Relaxed structures: Pmmn Cu3Al(001) on P4/nmm AgLaOS(001)

4 cells of Cu3Al(001) on 5 of AgLaOS(001), with [100] along [100]; the film is strained by −0.6% and −2.9% in the plane and +1.6% along its normal. The learned potential PET-MAD placed the film on the substrate, for up to three pairs of terminations. DFT then relaxed up to 6 Å on each side of the interface, with the rest of the substrate held and the rest of the film rigid, and the same atoms of each slab alone.

The interface (20 Ag, 24 Al, 72 Cu, 20 La, 20 O and 20 S atoms), relaxed in r2SCAN+rVV10:
176
Lattice="4.0521 0 0 0 20.2606 0 0 0 44.8" pbc="T T F"
Ag 0.002 4.048 6.939
Ag 0.002 8.1 6.939
Ag 0.002 12.152 6.939
Ag 0.002 16.204 6.939
Ag 0.002 20.257 6.939
S 4.042 2.021 8.143
S 4.042 6.073 8.143
S 4.042 10.125 8.143
S 4.042 14.177 8.143
S 4.042 18.229 8.143
La 2.024 -0.001 9.792
La 2.024 4.052 9.792
La 2.024 8.104 9.792
La 2.024 12.156 9.792
La 2.024 16.208 9.792
O 4.051 -0.001 10.982
O 2.026 2.026 11.008
O 4.051 4.051 10.982
O 2.026 6.078 11.008
O 4.051 8.103 10.982
O 2.026 10.13 11.008
O 4.051 12.155 10.982
O 2.026 14.182 11.008
O 4.051 16.208 10.982
O 2.026 18.234 11.008
La 0 2.026 12.238
La 0 6.078 12.238
La 0 10.13 12.238
La 0 14.182 12.238
La 0 18.235 12.238
S 2.026 0 13.773
S 2.026 4.052 13.773
S 2.026 8.104 13.773
S 2.026 12.156 13.773
S 2.026 16.209 13.773
Ag 0 0 15.511
Ag 2.026 2.026 15.511
Ag 0 4.052 15.511
Ag 2.026 6.078 15.511
Ag 0 8.104 15.511
Ag 2.026 10.13 15.511
Ag 0 12.156 15.511
Ag 2.026 14.182 15.511
Ag 0 16.209 15.511
Ag 2.026 18.235 15.511
S 0 2.026 17.249
S 0 6.078 17.249
S 0 10.13 17.249
S 0 14.182 17.249
S 0 18.235 17.249
La 2.026 0 18.784
La 2.026 4.052 18.784
La 2.026 8.104 18.784
La 2.026 12.156 18.784
La 2.026 16.209 18.784
O 4.051 0 19.995
O 2.023 2.028 20.015
O 4.05 4.039 19.968
O 2.028 6.095 20.042
O 2.029 10.114 20.042
O 4.05 12.17 19.968
O 2.023 14.181 20.015
O 4.051 16.209 19.995
O 2.024 18.235 20.018
O 0.007 8.104 20.065
La 4.05 6.002 21.232
La 4.05 10.207 21.232
La 4.049 18.235 21.249
La 4.048 2.005 21.252
La 4.048 14.203 21.252
S 2.023 0.002 22.801
S 2 4.069 22.764
S 2 12.142 22.761
S 2.024 16.207 22.802
S 3.53 8.105 23.43
Ag 1.991 1.992 24.332
Ag 1.99 14.215 24.332
Ag 1.985 18.235 24.342
Ag 1.997 5.972 24.353
Ag 1.998 10.246 24.355
Al 3.994 8.113 25.656
Cu 3.995 0.579 25.906
Al 4.003 3.064 25.921
Al 4.003 13.164 25.926
Cu 3.995 15.649 25.904
Cu 4.012 5.605 26.062
Cu 4.013 10.621 26.062
Al 4 18.244 26.067
Cu 1.978 4.345 26.654
Cu 1.978 11.882 26.653
Cu 1.969 16.932 26.679
Cu 1.969 19.557 26.675
Cu 1.969 1.814 26.844
Cu 1.961 6.891 26.766
Cu 1.962 9.334 26.768
Cu 1.969 14.415 26.843
Cu 3.991 4.312 28.183
Cu 3.981 6.875 28.207
Cu 3.982 9.352 28.209
Cu 3.992 11.915 28.184
Cu 3.992 16.939 28.185
Cu 3.992 19.549 28.184
Cu 3.992 1.788 28.258
Cu 3.992 14.44 28.257
Cu 1.964 18.245 28.926
Al 1.964 0.513 29.02
Cu 1.964 3.08 28.984
Al 1.96 5.595 28.987
Cu 1.955 8.113 29.006
Al 1.96 10.632 28.986
Cu 1.965 13.148 28.983
Al 1.965 15.714 29.021
Al 3.989 18.244 30.437
Cu 3.989 0.508 30.505
Al 3.989 3.05 30.475
Cu 3.987 5.576 30.482
Al 3.985 8.114 30.474
Cu 3.987 10.652 30.482
Al 3.989 13.177 30.475
Cu 3.989 15.72 30.505
Cu 1.962 1.784 31.276
Cu 1.962 4.313 31.277
Cu 1.962 6.849 31.276
Cu 1.962 9.379 31.277
Cu 1.962 11.914 31.276
Cu 1.962 14.444 31.277
Cu 1.962 16.979 31.276
Cu 1.962 19.509 31.277
Cu 3.988 1.781 32.729
Cu 3.988 4.316 32.728
Cu 3.988 6.846 32.729
Cu 3.988 9.382 32.728
Cu 3.988 11.911 32.729
Cu 3.988 14.447 32.728
Cu 3.988 16.977 32.729
Cu 3.988 19.512 32.728
Al 1.962 0.516 33.49
Cu 1.962 3.047 33.491
Al 1.962 5.581 33.49
Cu 1.962 8.112 33.491
Al 1.962 10.646 33.49
Cu 1.962 13.177 33.491
Al 1.962 15.711 33.49
Cu 1.962 18.242 33.491
Cu 3.988 0.516 34.99
Al 3.988 3.049 34.965
Cu 3.988 5.581 34.99
Al 3.988 8.114 34.965
Cu 3.988 10.646 34.99
Al 3.988 13.179 34.965
Cu 3.988 15.711 34.99
Al 3.988 18.244 34.965
Cu 1.961 1.782 35.717
Cu 1.962 4.314 35.717
Cu 1.961 6.847 35.717
Cu 1.962 9.379 35.717
Cu 1.961 11.912 35.717
Cu 1.962 14.444 35.717
Cu 1.961 16.977 35.717
Cu 1.962 19.509 35.717
Cu 3.987 1.785 37.245
Cu 3.987 4.305 37.244
Cu 3.987 6.851 37.245
Cu 3.987 9.37 37.244
Cu 3.987 11.916 37.245
Cu 3.987 14.435 37.244
Cu 3.987 16.981 37.245
Cu 3.987 19.5 37.244
Al 1.96 0.513 37.943
Cu 1.962 3.046 37.903
Al 1.96 5.579 37.943
Cu 1.962 8.111 37.903
Al 1.96 10.644 37.943
Cu 1.962 13.176 37.903
Al 1.96 15.709 37.943
Cu 1.962 18.241 37.903

The strained slab of Pmmn Cu3Al(001) alone (24 Al and 72 Cu atoms), relaxed in r2SCAN+rVV10:
96
Lattice="4.0521 0 0 0 20.2606 0 0 0 25.6" pbc="T T F"
Al 3.986 3.049 6.797
Al 3.986 8.114 6.797
Al 3.986 13.179 6.797
Al 3.986 18.244 6.797
Cu 3.987 0.516 6.859
Cu 3.987 5.581 6.859
Cu 3.987 10.646 6.859
Cu 3.987 15.711 6.859
Cu 1.96 1.784 7.506
Cu 1.96 4.312 7.506
Cu 1.96 6.849 7.505
Cu 1.96 9.377 7.506
Cu 1.96 11.915 7.506
Cu 1.96 14.443 7.506
Cu 1.96 16.98 7.506
Cu 1.96 19.508 7.506
Cu 3.987 1.783 9.033
Cu 3.987 4.316 9.033
Cu 3.987 6.848 9.033
Cu 3.987 9.382 9.033
Cu 3.987 11.913 9.033
Cu 3.987 14.447 9.033
Cu 3.987 16.978 9.033
Cu 3.987 19.512 9.033
Al 1.961 0.517 9.797
Cu 1.961 3.049 9.771
Al 1.961 5.582 9.797
Cu 1.961 8.114 9.771
Al 1.961 10.647 9.797
Cu 1.961 13.18 9.771
Al 1.961 15.712 9.797
Cu 1.961 18.245 9.771
Cu 3.987 0.517 11.296
Al 3.987 3.05 11.278
Cu 3.987 5.582 11.296
Al 3.987 8.115 11.278
Cu 3.987 10.648 11.296
Al 3.987 13.18 11.278
Cu 3.987 15.713 11.296
Al 3.987 18.245 11.278
Cu 1.96 1.785 12.074
Cu 1.961 4.315 12.074
Cu 1.96 6.85 12.074
Cu 1.961 9.38 12.074
Cu 1.96 11.915 12.074
Cu 1.961 14.445 12.074
Cu 1.96 16.981 12.074
Cu 1.961 19.51 12.074
Cu 3.987 1.782 13.527
Cu 3.987 4.318 13.526
Cu 3.987 6.848 13.527
Cu 3.987 9.383 13.526
Cu 3.987 11.913 13.527
Cu 3.987 14.448 13.526
Cu 3.987 16.978 13.527
Cu 3.987 19.513 13.526
Al 1.96 0.517 14.287
Cu 1.961 3.048 14.289
Al 1.96 5.582 14.287
Cu 1.961 8.114 14.289
Al 1.96 10.648 14.287
Cu 1.961 13.179 14.289
Al 1.96 15.713 14.287
Cu 1.961 18.244 14.289
Cu 3.987 0.517 15.787
Al 3.986 3.05 15.763
Cu 3.987 5.582 15.787
Al 3.986 8.116 15.763
Cu 3.987 10.647 15.787
Al 3.986 13.181 15.763
Cu 3.987 15.712 15.787
Al 3.986 18.246 15.763
Cu 1.96 1.783 16.514
Cu 1.961 4.315 16.515
Cu 1.96 6.848 16.514
Cu 1.961 9.38 16.515
Cu 1.96 11.913 16.514
Cu 1.961 14.445 16.515
Cu 1.96 16.979 16.514
Cu 1.961 19.511 16.515
Cu 3.986 1.787 18.042
Cu 3.986 4.306 18.042
Cu 3.986 6.852 18.042
Cu 3.986 9.371 18.042
Cu 3.986 11.917 18.042
Cu 3.986 14.436 18.042
Cu 3.986 16.982 18.042
Cu 3.986 19.501 18.042
Al 1.959 0.515 18.74
Cu 1.96 3.047 18.701
Al 1.959 5.58 18.74
Cu 1.96 8.112 18.701
Al 1.959 10.645 18.74
Cu 1.96 13.177 18.701
Al 1.959 15.71 18.74
Cu 1.96 18.242 18.701

The interface (20 Ag, 24 Al, 72 Cu, 20 La, 20 O and 20 S atoms), relaxed in r2SCAN+rVV10:
176
Lattice="4.0521 0 0 0 20.2606 0 0 0 44.8" pbc="T T F"
Ag 0.002 4.048 7
Ag 0.002 8.1 7
Ag 0.002 12.152 7
Ag 0.002 16.204 7
Ag 0.002 20.257 7
S 4.042 2.021 8.203
S 4.042 6.073 8.203
S 4.042 10.125 8.203
S 4.042 14.177 8.203
S 4.042 18.229 8.203
La 2.024 -0.001 9.852
La 2.024 4.052 9.852
La 2.024 8.104 9.852
La 2.024 12.156 9.852
La 2.024 16.208 9.852
O 4.051 -0.001 11.043
O 4.051 4.051 11.043
O 4.051 8.103 11.043
O 4.051 12.155 11.043
O 4.051 16.208 11.043
O 2.026 2.026 11.069
O 2.026 6.078 11.069
O 2.026 10.13 11.069
O 2.026 14.182 11.069
O 2.026 18.234 11.069
La 0 2.026 12.298
La 0 6.078 12.298
La 0 10.13 12.298
La 0 14.182 12.298
La 0 18.235 12.298
S 2.026 0 13.833
S 2.026 4.052 13.833
S 2.026 8.104 13.833
S 2.026 12.156 13.833
S 2.026 16.209 13.833
Ag 0 0 15.571
Ag 2.026 2.026 15.571
Ag 0 4.052 15.571
Ag 2.026 6.078 15.571
Ag 0 8.104 15.571
Ag 2.026 10.13 15.571
Ag 0 12.156 15.571
Ag 2.026 14.182 15.571
Ag 0 16.209 15.571
Ag 2.026 18.235 15.571
S 0 2.026 17.309
S 0 6.078 17.309
S 0 10.13 17.309
S 0 14.182 17.309
S 0 18.235 17.309
La 2.026 0 18.845
La 2.026 4.052 18.845
La 2.026 8.104 18.845
La 2.026 12.156 18.845
La 2.026 16.209 18.845
O 4.052 0.007 20.048
O 4.052 16.201 20.048
O 2.025 2.032 20.078
O 4.052 4.057 20.063
O 2.025 6.08 20.091
O 4.051 8.104 20.064
O 2.025 10.128 20.092
O 0 12.151 20.064
O 2.025 14.175 20.079
O 2.025 18.234 20.054
La 4.051 2.023 21.297
La 4.051 6.08 21.311
La 4.051 10.128 21.312
La 4.051 14.184 21.298
La 4.051 18.235 21.29
S 2.026 16.254 22.812
S 2.026 20.216 22.814
S 2.028 4.012 22.895
S 2.023 8.101 22.897
S 2.03 12.191 22.902
Ag 2.007 1.948 24.334
Ag 2.006 14.264 24.334
Ag 2.008 18.232 24.348
Ag 2.008 6.044 24.366
Ag 2.01 10.153 24.37
Cu 4.025 4.296 25.835
Cu 4.027 16.929 25.829
Cu 4.027 19.438 25.843
Cu 4.024 11.808 25.85
Cu 4.029 1.747 26.01
Cu 4.03 6.759 25.984
Cu 4.03 9.352 25.975
Cu 4.028 14.366 26.015
Al 2.003 8.058 26.472
Cu 2.001 0.446 26.581
Cu 2 15.666 26.611
Al 2 3.012 26.715
Al 2 13.096 26.689
Cu 2 5.505 26.827
Cu 1.999 10.603 26.841
Al 1.999 18.185 26.83
Al 4.026 0.433 28.12
Cu 4.026 8.054 28.14
Al 4.025 15.674 28.131
Cu 4.025 2.999 28.222
Al 4.026 5.509 28.233
Al 4.025 10.594 28.242
Cu 4.025 13.104 28.209
Cu 4.025 18.183 28.287
Cu 1.999 1.709 28.972
Cu 1.999 4.251 29.005
Cu 1.999 6.806 28.985
Cu 1.999 9.299 28.987
Cu 1.999 11.859 29.006
Cu 1.999 14.393 28.971
Cu 1.999 16.894 28.988
Cu 1.999 19.474 28.987
Cu 4.025 1.717 30.434
Cu 4.025 6.803 30.448
Cu 4.025 14.385 30.432
Cu 4.025 4.25 30.469
Cu 4.025 9.301 30.451
Cu 4.025 11.858 30.469
Cu 4.025 16.906 30.464
Cu 4.025 19.46 30.462
Cu 1.999 0.455 31.251
Al 1.999 2.987 31.266
Cu 1.999 5.52 31.251
Al 1.999 8.053 31.266
Cu 1.999 10.585 31.251
Al 1.999 13.118 31.266
Cu 1.999 15.65 31.251
Al 1.999 18.183 31.266
Al 4.025 0.455 32.72
Cu 4.025 2.988 32.736
Al 4.025 5.52 32.72
Cu 4.025 8.053 32.736
Al 4.025 10.585 32.72
Cu 4.025 13.118 32.736
Al 4.025 15.651 32.72
Cu 4.025 18.183 32.736
Cu 1.999 1.717 33.493
Cu 1.999 4.257 33.492
Cu 1.999 6.782 33.493
Cu 1.999 9.322 33.492
Cu 1.999 11.848 33.493
Cu 1.999 14.387 33.492
Cu 1.999 16.913 33.493
Cu 1.999 19.452 33.492
Cu 4.024 1.714 34.971
Cu 4.025 4.26 34.971
Cu 4.024 6.779 34.971
Cu 4.025 9.325 34.971
Cu 4.024 11.844 34.971
Cu 4.025 14.391 34.971
Cu 4.024 16.909 34.971
Cu 4.025 19.456 34.971
Cu 1.998 0.453 35.696
Al 1.998 2.987 35.711
Cu 1.998 5.519 35.696
Al 1.998 8.052 35.711
Cu 1.998 10.584 35.696
Al 1.998 13.117 35.711
Cu 1.998 15.649 35.696
Al 1.998 18.183 35.711
Cu 4.022 2.985 37.243
Cu 4.022 8.05 37.243
Cu 4.022 13.116 37.243
Cu 4.022 18.181 37.243
Al 4.021 0.454 37.316
Al 4.021 5.519 37.316
Al 4.021 10.584 37.316
Al 4.021 15.649 37.316
Cu 1.995 1.73 37.9
Cu 1.995 4.241 37.899
Cu 1.995 6.795 37.9
Cu 1.995 9.306 37.899
Cu 1.995 11.86 37.9
Cu 1.995 14.372 37.899
Cu 1.995 16.925 37.9
Cu 1.995 19.437 37.899

The strained slab of Pmmn Cu3Al(001) alone (24 Al and 72 Cu atoms), relaxed in r2SCAN+rVV10:
96
Lattice="4.0521 0 0 0 20.2606 0 0 0 25.6" pbc="T T F"
Cu 4.019 1.705 6.84
Cu 4.019 4.265 6.841
Cu 4.019 6.771 6.84
Cu 4.019 9.33 6.841
Cu 4.019 11.836 6.84
Cu 4.019 14.395 6.84
Cu 4.019 16.901 6.84
Cu 4.019 19.46 6.841
Al 1.993 2.985 7.441
Al 1.993 8.05 7.441
Al 1.993 13.115 7.441
Al 1.993 18.18 7.441
Cu 1.993 0.453 7.495
Cu 1.993 5.518 7.494
Cu 1.993 10.583 7.495
Cu 1.993 15.648 7.494
Al 4.02 0.453 9.017
Al 4.02 5.519 9.017
Al 4.02 10.584 9.017
Al 4.02 15.649 9.017
Cu 4.02 2.986 9.056
Cu 4.02 8.051 9.057
Cu 4.02 13.116 9.056
Cu 4.02 18.181 9.057
Cu 1.994 1.72 9.794
Cu 1.994 4.252 9.794
Cu 1.994 6.785 9.794
Cu 1.994 9.317 9.794
Cu 1.994 11.85 9.794
Cu 1.994 14.382 9.794
Cu 1.994 16.915 9.794
Cu 1.994 19.447 9.794
Cu 4.02 1.722 11.272
Cu 4.02 4.25 11.272
Cu 4.02 6.788 11.272
Cu 4.02 9.315 11.272
Cu 4.02 11.853 11.272
Cu 4.02 14.38 11.272
Cu 4.02 16.918 11.272
Cu 4.02 19.445 11.272
Cu 1.994 0.454 12.057
Al 1.994 2.986 12.072
Cu 1.994 5.519 12.057
Al 1.994 8.051 12.072
Cu 1.994 10.584 12.057
Al 1.994 13.116 12.072
Cu 1.994 15.649 12.057
Al 1.994 18.182 12.072
Al 4.02 0.454 13.526
Cu 4.02 2.986 13.542
Al 4.02 5.519 13.526
Cu 4.02 8.052 13.542
Al 4.02 10.584 13.526
Cu 4.02 13.117 13.542
Al 4.02 15.649 13.526
Cu 4.02 18.182 13.542
Cu 1.994 1.716 14.299
Cu 1.994 4.255 14.298
Cu 1.994 6.781 14.299
Cu 1.994 9.32 14.298
Cu 1.994 11.846 14.299
Cu 1.994 14.386 14.298
Cu 1.994 16.911 14.299
Cu 1.994 19.451 14.298
Cu 4.019 1.713 15.777
Cu 4.02 4.259 15.777
Cu 4.019 6.778 15.777
Cu 4.02 9.324 15.777
Cu 4.019 11.843 15.777
Cu 4.02 14.389 15.777
Cu 4.019 16.908 15.777
Cu 4.02 19.454 15.777
Cu 1.993 0.452 16.502
Al 1.993 2.986 16.517
Cu 1.993 5.517 16.502
Al 1.993 8.051 16.517
Cu 1.993 10.582 16.502
Al 1.993 13.116 16.517
Cu 1.993 15.648 16.502
Al 1.993 18.181 16.517
Cu 4.018 2.984 18.049
Cu 4.018 8.049 18.049
Cu 4.018 13.114 18.049
Cu 4.018 18.179 18.049
Al 4.016 0.453 18.122
Al 4.016 5.518 18.122
Al 4.016 10.583 18.122
Al 4.016 15.648 18.122
Cu 1.99 1.729 18.706
Cu 1.99 4.24 18.705
Cu 1.99 6.794 18.706
Cu 1.99 9.305 18.705
Cu 1.99 11.859 18.706
Cu 1.99 14.37 18.705
Cu 1.99 16.924 18.706
Cu 1.99 19.436 18.705
